Relaxed structures: Cmce Ga(001) on I4/mcm CuAl2(101)

7 cells of Ga(001) on 5 of CuAl2(101), with [3-10] along [10-1]; the film is strained by +0.1% and −2.9% in the plane and +1.6% along its normal. The learned potential PET-MAD placed the film on the substrate, for up to three pairs of terminations. DFT then relaxed up to 6 Å on each side of the interface, with the rest of the substrate held and the rest of the film rigid, and the same atoms of each slab alone.

The interface (Al70Cu35Ga84), relaxed in r2SCAN+rVV10:
189
Lattice="6.0455 4.721 0 -12.2395 9.442 0 0 0 38.4" pbc="T T F"
Al -2.728 3.752 6.671
Al 2.138 3.752 6.671
Al -6.415 8.473 6.671
Al -1.549 8.473 6.671
Al -5.235 13.194 6.671
Cu -6.78 6.087 6.866
Cu -1.914 6.087 6.866
Cu 2.953 6.087 6.866
Cu -10.466 10.808 6.866
Cu -5.6 10.808 6.866
Al -0.638 1.976 7.242
Al -4.325 6.697 7.242
Al 0.541 6.697 7.242
Al -8.011 11.418 7.242
Al -3.145 11.418 7.242
Al -5.58 4.458 8.431
Al -0.714 4.458 8.431
Al 4.152 4.458 8.431
Al -9.266 9.18 8.431
Al -4.4 9.18 8.431
Cu -3.172 5.085 8.787
Cu 1.694 5.085 8.787
Cu -11.725 9.806 8.787
Cu -6.858 9.806 8.787
Cu -1.992 9.806 8.787
Al -3.165 2.562 9.145
Al 1.701 2.562 9.145
Al -6.852 7.283 9.145
Al -1.986 7.283 9.145
Al -5.672 12.004 9.145
Al -0.789 1.953 10.298
Al -4.475 6.674 10.298
Al 0.391 6.674 10.298
Al -8.162 11.395 10.298
Al -3.296 11.395 10.298
Cu -4.398 4.157 10.661
Cu 0.468 4.157 10.661
Cu -8.085 8.878 10.661
Cu -3.219 8.878 10.661
Cu -6.905 13.599 10.661
Al -1.961 4.833 10.985
Al 2.905 4.833 10.985
Al -10.514 9.554 10.985
Al -5.648 9.554 10.985
Al -0.782 9.554 10.985
Al -3.171 2.533 12.17
Al 1.695 2.533 12.17
Al -6.858 7.254 12.17
Al -1.992 7.254 12.17
Al -5.679 11.975 12.17
Cu -0.738 3.224 12.51
Cu 4.128 3.224 12.51
Cu -9.291 7.944 12.51
Cu -4.425 7.944 12.51
Cu 0.441 7.944 12.51
Al -0.658 0.696 12.85
Al -4.345 5.417 12.85
Al 0.521 5.417 12.85
Al -8.031 10.138 12.85
Al -3.165 10.138 12.85
Al -2.001 4.827 14.021
Al 2.868 4.836 14.038
Al -5.685 9.55 14.008
Al -10.553 9.563 14.014
Al -0.823 9.559 14.034
Cu -4.43 11.744 14.347
Cu -1.923 2.298 14.366
Cu 2.942 2.311 14.361
Cu -5.623 7.026 14.372
Cu -0.741 7.031 14.368
Al 0.513 3.013 14.716
Al -8.043 7.707 14.709
Al -3.19 7.695 14.705
Al 1.708 7.71 14.715
Al -6.859 12.461 14.705
Al -0.617 0.699 15.879
Al -4.407 5.407 15.903
Al 0.531 5.418 15.861
Al -8.014 10.138 15.852
Al -3.183 10.123 15.876
Cu -1.951 6.09 16.216
Cu -10.463 10.805 16.239
Cu -5.608 10.828 16.203
Cu -6.834 6.102 16.26
Cu 2.996 6.088 16.283
Al -10.374 8.307 16.54
Al 2.98 3.548 16.572
Al -1.875 3.593 16.551
Al -5.545 8.311 16.56
Al -0.682 8.306 16.566
Al 0.49 3.007 17.637
Al -3.222 7.654 17.698
Al 1.69 7.669 17.706
Al -6.798 12.415 17.692
Al -8.033 7.759 17.753
Cu -3.219 5.146 18.101
Cu 1.706 5.124 18.115
Cu -6.801 9.898 18.107
Cu -11.639 9.87 18.187
Cu -2.062 9.93 18.168
Al -0.687 5.666 18.318
Al -9.172 10.439 18.32
Al 4.186 5.315 18.355
Al -4.421 10.598 18.388
Al -5.657 6.049 18.482
Ga -0.659 8.239 19.314
Ga -10.189 8.228 19.64
Ga -5.755 8.403 19.774
Ga 3.81 2.982 19.872
Ga -0.501 2.135 19.97
Ga -4.359 4.338 20.145
Ga -2.543 6.324 20.183
Ga 1.312 6.471 20.177
Ga -3.221 8.846 20.198
Ga -7.968 6.882 20.308
Ga -6.181 11.318 20.42
Ga -10.481 10.759 20.641
Ga -0.746 4.583 20.79
Ga 3.432 5.378 20.868
Ga -6.92 9.316 21.992
Ga -5.239 13.362 22.082
Ga -4.373 6.011 22.154
Ga -1.702 2.662 22.337
Ga 2.649 3.298 22.291
Ga -0.05 6.708 22.305
Ga -2.691 10.131 22.306
Ga -3.962 3.52 22.826
Ga -6.581 6.849 22.82
Ga -2.311 7.556 22.776
Ga -9.097 10.124 22.891
Ga -4.925 10.874 22.934
Ga 4.888 4.779 23.041
Ga 0.497 4.193 23.076
Ga -3.012 5.508 24.448
Ga -10.002 8.164 24.441
Ga -5.661 8.841 24.429
Ga -0.363 2.127 24.526
Ga 1.369 6.239 24.505
Ga -1.309 9.548 24.474
Ga -8.296 12.185 24.493
Ga -5.169 4.005 25.272
Ga -0.829 4.679 25.272
Ga 3.51 5.354 25.272
Ga -7.802 7.377 25.272
Ga -3.463 8.052 25.272
Ga -10.435 10.749 25.272
Ga -6.096 11.424 25.272
Ga -1.681 2.657 26.788
Ga 2.658 3.331 26.788
Ga -4.315 6.029 26.788
Ga 0.025 6.704 26.788
Ga -11.287 8.727 26.788
Ga -6.948 9.401 26.788
Ga -2.608 10.076 26.788
Ga -3.88 3.454 27.521
Ga 0.459 4.128 27.521
Ga 4.799 4.803 27.521
Ga -6.514 6.826 27.521
Ga -2.174 7.501 27.521
Ga -9.147 10.198 27.521
Ga -4.808 10.873 27.521
Ga -0.51 2.206 29.179
Ga -3.143 5.578 29.179
Ga 1.196 6.253 29.179
Ga -10.116 8.276 29.179
Ga -5.777 8.95 29.179
Ga -1.437 9.625 29.179
Ga -8.41 12.323 29.179
Ga 1.743 1.397 29.747
Ga -5.23 4.095 29.747
Ga -0.891 4.769 29.747
Ga 3.449 5.444 29.747
Ga -7.864 7.467 29.747
Ga -3.524 8.141 29.747
Ga -6.157 11.513 29.747
Ga 0.382 3.436 31.738
Ga 4.722 4.11 31.738
Ga -6.59 6.134 31.738
Ga -2.251 6.808 31.738
Ga 2.088 7.483 31.738
Ga -9.224 9.506 31.738
Ga -4.884 10.18 31.738
Ga -1.588 1.986 31.791
Ga 2.751 2.661 31.791
Ga -4.222 5.358 31.791
Ga 0.118 6.033 31.791
Ga -6.855 8.73 31.791
Ga -2.516 9.405 31.791
Ga -5.149 12.777 31.791

The strained slab of Cmce Ga(001) alone (Ga84), relaxed in r2SCAN+rVV10:
84
Lattice="6.0455 4.721 0 -12.2395 9.442 0 0 0 25.6" pbc="T T F"
Ga -0.446 1.419 7.03
Ga -0.704 3.987 7.016
Ga 3.635 4.662 7.016
Ga -3.079 4.792 7.03
Ga 1.26 5.466 7.031
Ga -7.678 6.685 7.016
Ga -3.338 7.36 7.016
Ga 1.002 8.034 7.017
Ga -5.713 8.164 7.03
Ga -1.373 8.838 7.03
Ga -10.311 10.057 7.016
Ga -5.972 10.732 7.016
Ga -8.347 11.536 7.03
Ga -4.007 12.21 7.03
Ga -1.777 2.755 9.035
Ga 2.563 3.43 9.035
Ga -4.41 6.127 9.035
Ga -0.071 6.802 9.035
Ga -11.383 8.825 9.035
Ga -7.044 9.499 9.035
Ga -2.704 10.174 9.035
Ga -4.017 3.6 9.637
Ga 0.322 4.274 9.637
Ga 4.661 4.949 9.637
Ga -6.651 6.972 9.637
Ga -2.312 7.646 9.637
Ga -9.285 10.344 9.637
Ga -4.945 11.019 9.637
Ga -0.382 2.141 11.26
Ga -3.015 5.513 11.26
Ga 1.324 6.187 11.26
Ga -9.988 8.211 11.26
Ga -5.649 8.885 11.26
Ga -1.309 9.56 11.26
Ga -8.282 12.257 11.26
Ga -5.183 4.006 12.046
Ga -0.844 4.68 12.046
Ga 3.496 5.355 12.046
Ga -7.816 7.378 12.046
Ga -3.477 8.053 12.046
Ga -10.45 10.75 12.046
Ga -6.11 11.425 12.046
Ga -1.695 2.658 13.562
Ga 2.644 3.332 13.562
Ga -4.329 6.03 13.562
Ga 0.011 6.705 13.562
Ga -11.301 8.728 13.562
Ga -6.962 9.402 13.562
Ga -2.623 10.077 13.562
Ga -3.894 3.455 14.296
Ga 0.445 4.13 14.296
Ga 4.784 4.804 14.296
Ga -6.528 6.827 14.296
Ga -2.188 7.502 14.296
Ga -9.161 10.199 14.296
Ga -4.822 10.874 14.296
Ga -0.524 2.207 15.953
Ga -3.158 5.579 15.953
Ga 1.182 6.254 15.953
Ga -10.13 8.277 15.953
Ga -5.791 8.951 15.953
Ga -1.452 9.626 15.953
Ga -8.424 12.324 15.953
Ga 1.728 1.398 16.521
Ga -5.244 4.096 16.521
Ga -0.905 4.77 16.521
Ga 3.434 5.445 16.521
Ga -7.878 7.468 16.521
Ga -3.538 8.142 16.521
Ga -6.172 11.514 16.521
Ga 0.368 3.437 18.512
Ga 4.707 4.111 18.512
Ga -6.605 6.135 18.512
Ga -2.265 6.809 18.512
Ga 2.074 7.484 18.512
Ga -9.238 9.507 18.512
Ga -4.899 10.181 18.512
Ga -1.603 1.987 18.565
Ga 2.737 2.662 18.565
Ga -4.236 5.359 18.565
Ga 0.103 6.034 18.565
Ga -6.869 8.732 18.565
Ga -2.53 9.406 18.565
Ga -5.163 12.778 18.565
